Relaxed structures from a DFT study of these cases:
- the reaction [C2H3O2]* + Ru(tmm)(CO)3 → [C2H3O2]Ru(tmm)(CO)2* + CO (Ru(tmm)(CO)3 = tricarbonyl(trimethylenemethane)ruthenium) at a full inhibitor layer of acetic acid (bound by AcOH + OH* → C2H3O2* + H2O; 5.4 per nm²), less one molecule per cell, on amorphous Al2O3 with 7.2 OH per nm²
- tricarbonyl(trimethylenemethane)ruthenium adsorbed on a full inhibitor layer of acetic acid (bound by AcOH + OH* → C2H3O2* + H2O; 5.4 per nm²), less one molecule per cell, on amorphous Al2O3 with 7.2 OH per nm²
- the reaction O-H* + Ru(tmm)(CO)3 → O-Ru(CO)3(tmm·H)* (Ru(tmm)(CO)3 = tricarbonyl(trimethylenemethane)ruthenium) at a full inhibitor layer of acetic acid (bound by AcOH + OH* → C2H3O2* + H2O; 5.4 per nm²), less one molecule per cell, on amorphous Al2O3 with 7.2 OH per nm²
- the reaction Ru(tmm)(CO)3 → Ru(tmm)(CO)2* + CO (Ru(tmm)(CO)3 = tricarbonyl(trimethylenemethane)ruthenium) at a full inhibitor layer of acetic acid (bound by AcOH + OH* → C2H3O2* + H2O; 5.4 per nm²), less one molecule per cell, on amorphous Al2O3 with 7.2 OH per nm²
- the reaction O-H* + Ru(tmm)(CO)3 → O-Ru(CO)3(tmm·H)* (Ru(tmm)(CO)3 = tricarbonyl(trimethylenemethane)ruthenium) at a full inhibitor layer of acetic acid (bound by AcOH + OH* → C2H3O2* + H2O; 5.4 per nm²) on amorphous Al2O3 with 7.2 OH per nm²
- the reaction [C2H3O2]* + Ru(tmm)(CO)3 → [C2H3O2]Ru(tmm)(CO)2* + CO (Ru(tmm)(CO)3 = tricarbonyl(trimethylenemethane)ruthenium) at a full inhibitor layer of acetic acid (bound by AcOH + OH* → C2H3O2* + H2O; 5.4 per nm²) on amorphous Al2O3 with 7.2 OH per nm²
- tricarbonyl(trimethylenemethane)ruthenium adsorbed on a full inhibitor layer of acetic acid (bound by AcOH + OH* → C2H3O2* + H2O; 5.4 per nm²) on amorphous Al2O3 with 7.2 OH per nm²
- the reaction Ru(tmm)(CO)3 → Ru(tmm)(CO)2* + CO (Ru(tmm)(CO)3 = tricarbonyl(trimethylenemethane)ruthenium) at a full inhibitor layer of acetic acid (bound by AcOH + OH* → C2H3O2* + H2O; 5.4 per nm²) on amorphous Al2O3 with 7.2 OH per nm²

They can include metastable forms and reference structures, such as a clean host or a free molecule. Learned potentials proposed many of the starting structures, and made any amorphous part.

A slab (Al36C19H32O70Ru), relaxed in r2SCAN+rVV10 with the first 52 atoms held:
158
Lattice="10.3634 0 0 -0.0736 10.699 0 0 0 32.5" pbc="T T F"
H 0.559 4.656 6
H 9.607 0.713 6.199
H 5.632 10.403 6.731
O 0.467 5.129 6.829
O 9.748 10.666 6.761
H 9.216 6.821 7.071
O 5.081 10.394 7.52
H 5.85 3.325 7.611
H 1.074 0.032 7.696
O 8.667 6.339 7.703
O 9.895 2.857 7.856
O 7.309 9.059 7.923
O 7.394 1.112 8.008
O 5.21 2.731 8.013
O 2.407 3.369 8.13
Al 9.449 4.684 8.081
Al 1.776 5.05 8.104
O 2.843 6.349 8.106
Al 8.641 10.293 8.097
O 1.708 0.529 8.281
Al 1.059 2.227 8.485
Al 5.694 1.061 8.626
O 7.882 4.029 8.639
O 9.609 8.793 8.656
Al 8.473 2.212 8.85
Al 5.698 9.097 8.78
Al 8.071 7.672 8.858
O 3.776 9.044 9.201
Al 3.864 3.176 9.336
O 0.419 4.942 9.326
O 9.387 0.712 9.424
Al 3.141 7.388 9.432
O 4.031 1.361 9.509
O 6.329 7.542 9.528
Al 2.936 10.63 9.5
O 5.972 10.427 9.972
Al 6.879 4.149 10.114
O 0.801 2.328 10.245
O 5.134 4.168 10.174
Al 10.305 8.272 10.16
O 1.593 7.613 10.329
O 9.011 7.104 10.36
O 7.605 2.534 10.503
O 2.728 4.054 10.619
Al 0.226 0.58 10.739
O 4.096 6.629 10.674
Al 0.954 4.024 10.781
O 1.936 10.629 10.955
O 7.274 5.504 11.122
Al 5.875 6.843 11.183
O 9.971 9.604 11.252
Al 4.009 4.947 11.604
Al 5.892 10.149 11.623
Al 8.892 5.905 11.67
O 10.037 4.525 11.906
Al 8.072 1.895 12.085
Al 2.002 7.327 12.116
O 6.403 8.499 12.119
O 9.737 1.284 12.236
O 6.9 0.646 12.521
O 2.441 5.673 12.551
O 5.285 5.941 12.627
O 4.456 10.62 12.566
Al 2.575 10.472 12.686
O 0.336 7.5 12.751
O 4.426 3.643 12.899
Al 10.074 9.147 12.93
O 2.895 8.608 13.038
O 7.707 3.246 13.159
O 2.356 1.479 13.331
O 8.589 5.929 13.413
O 0.888 10.257 13.542
Al 0.449 1.273 13.721
Al 6.06 3.553 13.711
Al 9.479 4.31 13.781
Al 6.941 8.61 13.846
Al 5.643 0.479 13.921
O 8.714 8.584 13.934
Al 3.554 2.53 14.069
O 0.158 2.924 14.235
Al 2.135 5.384 14.274
Al 5.098 6.172 14.335
Al 9.686 6.956 14.428
O 5.321 2.08 14.488
O 0.437 5.535 14.598
O 5.492 7.879 14.588
Al 3.671 8.354 14.667
O 6.797 10.171 14.745
O 3.422 6.505 14.834
O 2.727 3.843 14.961
O 6.113 4.866 14.95
O 4.135 10.25 15.048
O 9.56 0.915 15.26
O 0.465 8.065 15.43
O 8.703 4.008 15.506
H 2.086 3.539 15.665
Al 8.143 10.635 15.798
O 3.306 1.37 15.944
Al 9.775 2.637 15.908
O 8.434 6.683 15.868
Al 7.522 5.156 16.022
C 3.821 0.268 16.105
O 2.504 8.595 16.058
H 8.227 7.513 16.344
C 1.385 8.023 16.275
O 0.964 3.031 16.744
O 8.338 9.176 16.838
O 7.292 0.985 16.955
O 5.72 6.594 17.179
H 4.534 9.459 17.427
C 4.086 10.448 17.463
O 8.885 2.409 17.571
H 1.982 6.526 17.638
H 0.23 6.858 17.642
C 1.217 7.307 17.571
O 6.96 4.843 17.707
C 7.823 1.79 17.799
H 4.87 0.459 17.892
C 1.596 2.923 17.901
H 1.216 0.817 18.044
C 5.989 5.688 17.97
C 8.715 9.295 18.105
H 3.198 10.441 18.094
O 2.376 3.784 18.27
H 1.388 7.999 18.397
H 8.491 7.175 18.488
O 9.276 10.289 18.526
C 1.308 1.685 18.697
H 6.118 2.397 18.884
H 4.416 4.758 19.017
C 8.347 8.135 18.984
C 7.106 1.981 19.09
H 0.34 1.791 19.187
H 0.107 4.994 19.222
C 5.228 5.46 19.236
H 7.284 8.215 19.226
H 2.076 1.537 19.453
H 6.976 1.01 19.569
H 4.78 6.391 19.58
H 7.659 2.652 19.739
H 8.7 4.771 19.666
H 8.925 8.175 19.903
C 9.738 4.735 19.978
H 5.863 5.027 20.008
H 1.877 4.186 20.687
C 10.131 3.825 21.008
O 1.623 7.887 20.991
C 1.127 3.947 21.432
C 0.926 7.066 21.382
H 8.123 3.663 21.825
Ru 10.149 5.658 21.991
C 9.18 3.643 22.061
C 8.523 6.652 22.145
O 7.515 7.193 22.217
H 1.457 3.366 22.285
H 9.462 3.05 22.923
C 0.292 5.745 23.835
O 0.601 5.763 24.936

A slab (Al36C19H32O70Ru), relaxed in r2SCAN+rVV10 with the first 52 atoms held:
158
Lattice="10.3634 0 0 -0.0736 10.699 0 0 0 32.5" pbc="T T F"
H 0.559 4.656 6
H 9.607 0.713 6.199
H 5.632 10.403 6.731
O 0.467 5.129 6.829
O 9.748 10.666 6.761
H 9.216 6.821 7.071
O 5.081 10.394 7.52
H 5.85 3.325 7.611
H 1.074 0.032 7.696
O 8.667 6.339 7.703
O 9.895 2.857 7.856
O 7.309 9.059 7.923
O 7.394 1.112 8.008
O 5.21 2.731 8.013
O 2.407 3.369 8.13
Al 9.449 4.684 8.081
Al 1.776 5.05 8.104
O 2.843 6.349 8.106
Al 8.641 10.293 8.097
O 1.708 0.529 8.281
Al 1.059 2.227 8.485
Al 5.694 1.061 8.626
O 7.882 4.029 8.639
O 9.609 8.793 8.656
Al 8.473 2.212 8.85
Al 5.698 9.097 8.78
Al 8.071 7.672 8.858
O 3.776 9.044 9.201
Al 3.864 3.176 9.336
O 0.419 4.942 9.326
O 9.387 0.712 9.424
Al 3.141 7.388 9.432
O 4.031 1.361 9.509
O 6.329 7.542 9.528
Al 2.936 10.63 9.5
O 5.972 10.427 9.972
Al 6.879 4.149 10.114
O 0.801 2.328 10.245
O 5.134 4.168 10.174
Al 10.305 8.272 10.16
O 1.593 7.613 10.329
O 9.011 7.104 10.36
O 7.605 2.534 10.503
O 2.728 4.054 10.619
Al 0.226 0.58 10.739
O 4.096 6.629 10.674
Al 0.954 4.024 10.781
O 1.936 10.629 10.955
O 7.274 5.504 11.122
Al 5.875 6.843 11.183
O 9.971 9.604 11.252
Al 4.009 4.947 11.604
Al 5.897 10.149 11.623
Al 8.891 5.904 11.669
O 10.038 4.525 11.906
Al 8.076 1.896 12.085
Al 2.005 7.327 12.114
O 6.411 8.499 12.118
O 9.74 1.281 12.238
O 6.907 0.644 12.521
O 2.441 5.674 12.554
O 5.284 5.943 12.629
O 4.461 10.624 12.563
Al 2.581 10.474 12.682
O 0.344 7.507 12.764
O 4.428 3.641 12.893
Al 10.076 9.151 12.93
O 2.903 8.612 13.022
O 7.71 3.249 13.155
O 2.357 1.48 13.327
O 8.594 5.933 13.413
O 0.893 10.254 13.551
Al 0.454 1.272 13.72
Al 6.061 3.558 13.704
Al 9.481 4.312 13.782
Al 6.948 8.61 13.848
Al 5.649 0.482 13.92
O 8.722 8.59 13.939
Al 3.557 2.531 14.066
O 0.156 2.921 14.234
Al 2.134 5.392 14.28
Al 5.099 6.176 14.34
Al 9.688 6.96 14.432
O 5.327 2.084 14.483
O 0.434 5.535 14.601
O 5.492 7.884 14.58
Al 3.674 8.356 14.648
O 6.802 10.172 14.746
O 3.42 6.515 14.834
O 6.116 4.869 14.943
O 2.729 3.847 14.956
O 4.152 10.257 15.045
O 9.557 0.91 15.266
O 8.703 4.003 15.505
O 0.442 8.039 15.493
H 2.098 3.534 15.665
Al 8.136 10.639 15.808
O 3.309 1.376 15.931
Al 9.775 2.632 15.906
O 8.401 6.698 15.85
Al 7.525 5.153 16.016
O 2.498 8.641 16.014
C 3.827 0.276 16.096
C 1.365 8.153 16.323
H 8.222 7.513 16.358
O 0.981 2.97 16.734
O 8.317 9.198 16.876
O 7.269 1 16.953
O 5.605 6.603 17.173
H 4.396 9.425 17.451
C 4.097 10.469 17.457
O 8.875 2.407 17.566
O 6.903 4.878 17.678
C 1.197 7.705 17.736
H 5.016 0.379 17.789
C 7.789 1.828 17.781
H 1.762 6.772 17.841
C 1.598 2.895 17.898
C 5.906 5.691 17.944
H 0.157 7.51 17.973
H 3.269 10.64 18.141
H 1.082 0.827 18.186
O 2.426 3.729 18.224
C 8.582 9.319 18.171
O 9.817 5.065 18.343
H 1.628 8.439 18.418
H 8.282 7.211 18.544
O 9.143 10.291 18.638
C 1.233 1.732 18.774
H 5.996 2.287 18.816
C 7.043 2.086 19.045
H 4.365 4.697 18.974
C 8.091 8.176 19.015
H 7.005 8.265 19.111
C 5.156 5.418 19.209
H 0.275 1.933 19.257
H 1.993 1.59 19.54
C 9.841 4.925 19.477
H 7.473 2.929 19.576
H 4.683 6.328 19.572
H 7.099 1.186 19.662
H 5.804 4.989 19.971
H 8.546 8.216 20.001
H 2.297 4.48 20.492
H 1.507 6.831 20.566
C 1.809 4.334 21.448
Ru 9.987 4.85 21.384
C 1.007 6.609 21.501
C 9.365 3.065 21.673
C 8.347 5.751 21.766
O 9.039 1.984 21.864
H 2.008 3.393 21.948
O 7.383 6.317 22.017
H 0.6 7.458 22.038
C 1.421 5.457 22.241
C 0.607 5.148 23.377
H 0.795 4.228 23.916
H 0.19 5.962 23.956

A slab (Al36C19H32O70Ru), relaxed in r2SCAN+rVV10 with the first 52 atoms held:
158
Lattice="10.3634 0 0 -0.0736 10.699 0 0 0 32.5" pbc="T T F"
H 0.559 4.656 6
H 9.607 0.713 6.199
H 5.632 10.403 6.731
O 0.467 5.129 6.829
O 9.748 10.666 6.761
H 9.216 6.821 7.071
O 5.081 10.394 7.52
H 5.85 3.325 7.611
H 1.074 0.032 7.696
O 8.667 6.339 7.703
O 9.895 2.857 7.856
O 7.309 9.059 7.923
O 7.394 1.112 8.008
O 5.21 2.731 8.013
O 2.407 3.369 8.13
Al 9.449 4.684 8.081
Al 1.776 5.05 8.104
O 2.843 6.349 8.106
Al 8.641 10.293 8.097
O 1.708 0.529 8.281
Al 1.059 2.227 8.485
Al 5.694 1.061 8.626
O 7.882 4.029 8.639
O 9.609 8.793 8.656
Al 8.473 2.212 8.85
Al 5.698 9.097 8.78
Al 8.071 7.672 8.858
O 3.776 9.044 9.201
Al 3.864 3.176 9.336
O 0.419 4.942 9.326
O 9.387 0.712 9.424
Al 3.141 7.388 9.432
O 4.031 1.361 9.509
O 6.329 7.542 9.528
Al 2.936 10.63 9.5
O 5.972 10.427 9.972
Al 6.879 4.149 10.114
O 0.801 2.328 10.245
O 5.134 4.168 10.174
Al 10.305 8.272 10.16
O 1.593 7.613 10.329
O 9.011 7.104 10.36
O 7.605 2.534 10.503
O 2.728 4.054 10.619
Al 0.226 0.58 10.739
O 4.096 6.629 10.674
Al 0.954 4.024 10.781
O 1.936 10.629 10.955
O 7.274 5.504 11.122
Al 5.875 6.843 11.183
O 9.971 9.604 11.252
Al 4.009 4.947 11.604
Al 5.897 10.149 11.623
Al 8.891 5.903 11.669
O 10.038 4.526 11.906
Al 8.075 1.896 12.085
Al 2.005 7.326 12.114
O 6.411 8.499 12.118
O 9.74 1.281 12.239
O 6.905 0.645 12.521
O 2.44 5.673 12.556
O 5.283 5.943 12.629
O 4.461 10.624 12.563
Al 2.581 10.474 12.682
O 0.346 7.508 12.765
O 4.429 3.641 12.894
Al 10.077 9.152 12.929
O 2.903 8.612 13.02
O 7.71 3.247 13.156
O 2.357 1.48 13.327
O 8.594 5.934 13.412
O 0.894 10.254 13.552
Al 0.455 1.273 13.721
Al 6.062 3.554 13.707
Al 9.484 4.314 13.782
Al 6.948 8.609 13.848
Al 5.647 0.48 13.92
O 8.723 8.593 13.939
Al 3.557 2.532 14.065
O 0.158 2.923 14.235
Al 2.134 5.392 14.282
Al 5.1 6.175 14.34
Al 9.689 6.962 14.431
O 5.324 2.082 14.486
O 0.434 5.537 14.601
O 5.493 7.884 14.579
Al 3.674 8.355 14.646
O 6.803 10.172 14.745
O 3.421 6.515 14.834
O 6.117 4.867 14.943
O 2.73 3.846 14.959
O 4.153 10.253 15.045
O 9.562 0.911 15.266
O 8.705 4.006 15.504
O 0.434 8.038 15.5
H 2.099 3.532 15.668
O 8.397 6.703 15.846
Al 8.138 10.642 15.803
O 3.306 1.368 15.937
Al 9.778 2.634 15.906
Al 7.526 5.156 16.014
O 2.492 8.643 16.008
C 3.833 0.273 16.099
C 1.354 8.179 16.328
H 8.221 7.516 16.358
O 0.984 2.964 16.735
O 7.27 1.018 16.931
O 8.31 9.206 16.878
O 5.592 6.604 17.167
H 4.292 9.397 17.474
C 4.137 10.472 17.452
O 8.874 2.417 17.568
H 5.165 0.262 17.675
O 6.904 4.89 17.677
C 7.783 1.841 17.77
C 1.173 7.801 17.762
C 1.602 2.879 17.898
C 5.898 5.694 17.939
H 1.828 6.945 17.955
H 0.148 7.519 17.972
H 3.48 0.09 18.192
H 1.114 0.804 18.173
O 2.433 3.708 18.229
C 8.568 9.332 18.174
O 9.843 5.089 18.305
H 1.493 8.622 18.405
H 8.284 7.223 18.554
O 9.119 10.31 18.641
C 1.234 1.711 18.766
H 5.975 2.283 18.783
C 7.022 2.097 19.024
H 4.341 4.712 18.954
C 8.08 8.188 19.02
H 6.993 8.268 19.109
H 0.26 1.892 19.223
C 5.144 5.415 19.2
C 9.855 4.938 19.437
H 1.978 1.579 19.55
H 7.083 1.2 19.645
H 7.438 2.946 19.556
H 4.688 6.328 19.578
H 5.784 4.963 19.956
H 8.529 8.238 20.008
H 2.306 4.528 20.494
H 1.48 6.866 20.569
Ru 9.978 4.852 21.346
C 1.804 4.369 21.441
C 0.966 6.632 21.493
C 9.381 3.055 21.613
C 8.319 5.726 21.717
O 9.072 1.968 21.796
H 2.009 3.429 21.939
O 7.343 6.269 21.971
H 0.538 7.471 22.029
C 1.387 5.482 22.234
C 0.56 5.152 23.355
H 0.755 4.232 23.891
H 0.119 5.956 23.932

A slab (Al36C19H32O70Ru), relaxed in r2SCAN+rVV10 with the first 52 atoms held:
158
Lattice="10.3634 0 0 -0.0736 10.699 0 0 0 32.5" pbc="T T F"
H 0.559 4.656 6
H 9.607 0.713 6.199
H 5.632 10.403 6.731
O 0.467 5.129 6.829
O 9.748 10.666 6.761
H 9.216 6.821 7.071
O 5.081 10.394 7.52
H 5.85 3.325 7.611
H 1.074 0.032 7.696
O 8.667 6.339 7.703
O 9.895 2.857 7.856
O 7.309 9.059 7.923
O 7.394 1.112 8.008
O 5.21 2.731 8.013
O 2.407 3.369 8.13
Al 9.449 4.684 8.081
Al 1.776 5.05 8.104
O 2.843 6.349 8.106
Al 8.641 10.293 8.097
O 1.708 0.529 8.281
Al 1.059 2.227 8.485
Al 5.694 1.061 8.626
O 7.882 4.029 8.639
O 9.609 8.793 8.656
Al 8.473 2.212 8.85
Al 5.698 9.097 8.78
Al 8.071 7.672 8.858
O 3.776 9.044 9.201
Al 3.864 3.176 9.336
O 0.419 4.942 9.326
O 9.387 0.712 9.424
Al 3.141 7.388 9.432
O 4.031 1.361 9.509
O 6.329 7.542 9.528
Al 2.936 10.63 9.5
O 5.972 10.427 9.972
Al 6.879 4.149 10.114
O 0.801 2.328 10.245
O 5.134 4.168 10.174
Al 10.305 8.272 10.16
O 1.593 7.613 10.329
O 9.011 7.104 10.36
O 7.605 2.534 10.503
O 2.728 4.054 10.619
Al 0.226 0.58 10.739
O 4.096 6.629 10.674
Al 0.954 4.024 10.781
O 1.936 10.629 10.955
O 7.274 5.504 11.122
Al 5.875 6.843 11.183
O 9.971 9.604 11.252
Al 4.009 4.947 11.604
Al 5.897 10.161 11.624
Al 8.893 5.9 11.677
O 10.03 4.528 11.909
Al 8.085 1.905 12.086
Al 2.021 7.316 12.108
O 6.386 8.494 12.099
O 9.746 1.281 12.231
O 6.914 0.65 12.524
O 2.437 5.665 12.567
O 5.284 5.952 12.62
O 4.465 10.618 12.581
O 0.353 7.504 12.737
Al 2.586 10.479 12.68
O 4.445 3.666 12.944
Al 10.103 9.158 12.913
O 2.913 8.598 13.037
O 7.741 3.252 13.176
O 2.357 1.5 13.301
O 8.574 5.972 13.432
O 0.912 10.261 13.547
Al 0.459 1.29 13.707
Al 6.099 3.555 13.769
Al 6.947 8.548 13.798
Al 5.664 0.462 13.932
Al 9.392 4.311 13.855
O 8.732 8.59 13.879
Al 3.57 2.521 14.08
O 0.11 2.92 14.258
Al 2.11 5.377 14.295
Al 5.133 6.108 14.337
Al 9.736 6.976 14.37
O 5.355 2.064 14.485
O 0.399 5.517 14.601
O 5.516 7.827 14.612
Al 3.686 8.299 14.652
O 6.804 10.098 14.709
O 3.446 6.46 14.841
O 2.682 3.818 14.978
O 6.185 4.868 14.974
O 4.181 10.248 15.095
O 9.569 0.869 15.211
O 0.593 7.983 15.352
H 2.019 3.462 15.62
O 8.655 3.985 15.591
Al 8.219 10.499 15.684
O 3.302 1.415 15.833
Al 9.712 2.581 15.913
O 8.284 6.915 15.955
C 3.791 0.311 16.075
O 2.577 8.579 16.078
C 1.383 8.191 16.296
Al 7.357 4.782 16.521
O 8.715 9.008 16.533
C 8.01 7.943 16.65
O 0.878 2.855 16.842
O 7.401 0.582 17.035
H 5.949 7.734 17.046
O 6.277 3.35 17.23
O 5.681 5.42 17.436
C 3.904 10.59 17.493
O 8.871 2.148 17.587
H 3.654 3.071 17.618
C 5.418 4.2 17.643
C 6.862 7.977 17.586
H 4.323 9.595 17.589
C 0.959 8.032 17.713
H 0.193 7.264 17.786
H 4.656 0.628 17.933
C 7.903 1.408 17.873
C 0.976 3.604 17.93
O 0.873 4.819 17.894
H 9.25 5.091 17.881
O 8.3 5.18 18.042
H 6.794 8.959 18.045
H 2.953 10.653 18.022
H 0.542 8.98 18.064
C 4.168 3.751 18.301
H 6.991 7.206 18.347
H 1.813 7.773 18.336
H 3.535 4.595 18.557
H 1.918 2.029 19.038
C 7.336 1.421 19.247
C 1.214 2.845 19.202
H 4.415 3.191 19.205
H 6.44 0.809 19.303
H 8.992 8.108 19.391
H 0.261 2.401 19.494
H 7.127 2.449 19.539
H 0.485 6.463 19.804
H 8.083 1.036 19.943
H 1.553 3.505 19.996
Ru 8.201 5.489 20.293
C 8.506 7.739 20.288
C 6.331 5.418 20.465
H 7.665 8.319 20.649
C 0.183 10.37 20.587
O 5.212 5.424 20.75
C 10.315 6.168 20.696
C 8.597 3.793 20.956
C 9.279 6.99 21.224
H 0.49 5.52 21.377
O 8.936 2.865 21.56
O 0.123 10.542 21.698
C 8.495 6.362 22.253
H 7.629 6.888 22.638
H 8.995 5.715 22.964

A slab (Al36C18H32O69Ru), relaxed in r2SCAN+rVV10 with the first 52 atoms held:
156
Lattice="10.3634 0 0 -0.0736 10.699 0 0 0 32.5" pbc="T T F"
H 0.559 4.656 6
H 9.607 0.713 6.199
H 5.632 10.403 6.731
O 0.467 5.129 6.829
O 9.748 10.666 6.761
H 9.216 6.821 7.071
O 5.081 10.394 7.52
H 5.85 3.325 7.611
H 1.074 0.032 7.696
O 8.667 6.339 7.703
O 9.895 2.857 7.856
O 7.309 9.059 7.923
O 7.394 1.112 8.008
O 5.21 2.731 8.013
O 2.407 3.369 8.13
Al 9.449 4.684 8.081
Al 1.776 5.05 8.104
O 2.843 6.349 8.106
Al 8.641 10.293 8.097
O 1.708 0.529 8.281
Al 1.059 2.227 8.485
Al 5.694 1.061 8.626
O 7.882 4.029 8.639
O 9.609 8.793 8.656
Al 8.473 2.212 8.85
Al 5.698 9.097 8.78
Al 8.071 7.672 8.858
O 3.776 9.044 9.201
Al 3.864 3.176 9.336
O 0.419 4.942 9.326
O 9.387 0.712 9.424
Al 3.141 7.388 9.432
O 4.031 1.361 9.509
O 6.329 7.542 9.528
Al 2.936 10.63 9.5
O 5.972 10.427 9.972
Al 6.879 4.149 10.114
O 0.801 2.328 10.245
O 5.134 4.168 10.174
Al 10.305 8.272 10.16
O 1.593 7.613 10.329
O 9.011 7.104 10.36
O 7.605 2.534 10.503
O 2.728 4.054 10.619
Al 0.226 0.58 10.739
O 4.096 6.629 10.674
Al 0.954 4.024 10.781
O 1.936 10.629 10.955
O 7.274 5.504 11.122
Al 5.875 6.843 11.183
O 9.971 9.604 11.252
Al 4.009 4.947 11.604
Al 5.898 10.161 11.623
Al 8.892 5.9 11.677
O 10.029 4.528 11.908
Al 8.086 1.905 12.086
Al 2.023 7.316 12.109
O 6.388 8.494 12.099
O 9.746 1.281 12.232
O 6.916 0.649 12.524
O 2.438 5.665 12.567
O 5.285 5.95 12.62
O 4.466 10.62 12.578
O 0.357 7.506 12.742
Al 2.587 10.48 12.68
O 4.444 3.664 12.942
Al 10.105 9.159 12.914
O 2.915 8.6 13.035
O 7.74 3.253 13.175
O 2.356 1.5 13.301
O 8.574 5.975 13.431
O 0.913 10.261 13.549
Al 0.46 1.291 13.709
Al 6.097 3.554 13.765
Al 6.95 8.549 13.797
Al 5.666 0.462 13.931
Al 9.391 4.313 13.855
O 8.735 8.594 13.881
Al 3.569 2.521 14.08
O 0.11 2.922 14.258
Al 2.11 5.377 14.294
Al 5.132 6.108 14.336
Al 9.736 6.975 14.376
O 5.354 2.064 14.484
O 0.397 5.514 14.597
O 5.518 7.827 14.608
Al 3.689 8.302 14.651
O 6.808 10.1 14.71
O 3.446 6.463 14.839
O 2.685 3.82 14.98
O 6.182 4.865 14.973
O 4.185 10.25 15.089
O 9.575 0.872 15.214
O 0.603 7.966 15.368
H 2.025 3.467 15.627
O 8.65 3.985 15.592
Al 8.225 10.501 15.683
O 3.3 1.41 15.836
Al 9.715 2.587 15.914
O 8.3 6.924 15.945
C 3.804 0.312 16.074
O 2.585 8.587 16.08
C 1.396 8.185 16.305
Al 7.339 4.765 16.521
O 8.73 9.014 16.536
C 8.02 7.95 16.639
O 0.877 2.874 16.848
O 7.413 0.581 17.04
H 5.956 7.707 17.014
O 6.264 3.337 17.236
O 5.657 5.406 17.429
C 3.962 10.601 17.488
O 8.877 2.156 17.584
C 5.404 4.187 17.649
C 6.858 7.98 17.558
H 4.302 9.576 17.582
H 3.652 3.033 17.671
C 0.99 8.026 17.728
H 0.177 7.311 17.808
H 4.805 0.584 17.863
C 7.923 1.4 17.88
C 0.966 3.64 17.926
O 0.885 4.857 17.864
H 9.216 5.111 17.895
O 8.264 5.189 18.042
H 6.765 8.968 17.998
H 3.131 0.063 18.073
H 0.65 8.995 18.105
C 4.164 3.739 18.329
H 6.997 7.227 18.335
H 1.839 7.697 18.325
H 3.523 4.583 18.566
H 1.821 2.047 19.083
C 1.162 2.904 19.219
H 4.427 3.209 19.247
C 7.387 1.395 19.266
H 6.544 0.715 19.358
H 9.037 8.126 19.354
H 7.102 2.41 19.537
H 0.185 2.523 19.526
H 0.454 6.394 19.811
H 8.177 1.093 19.955
H 1.535 3.568 19.994
C 8.529 7.785 20.248
Ru 8.127 5.551 20.291
C 6.251 5.578 20.422
H 7.707 8.401 20.594
O 5.125 5.653 20.671
C 10.263 6.142 20.703
C 8.425 3.86 21.015
C 9.261 7.022 21.205
H 0.403 5.487 21.403
O 8.703 2.946 21.67
C 8.438 6.447 22.236
H 7.594 7.019 22.602
H 8.902 5.792 22.964
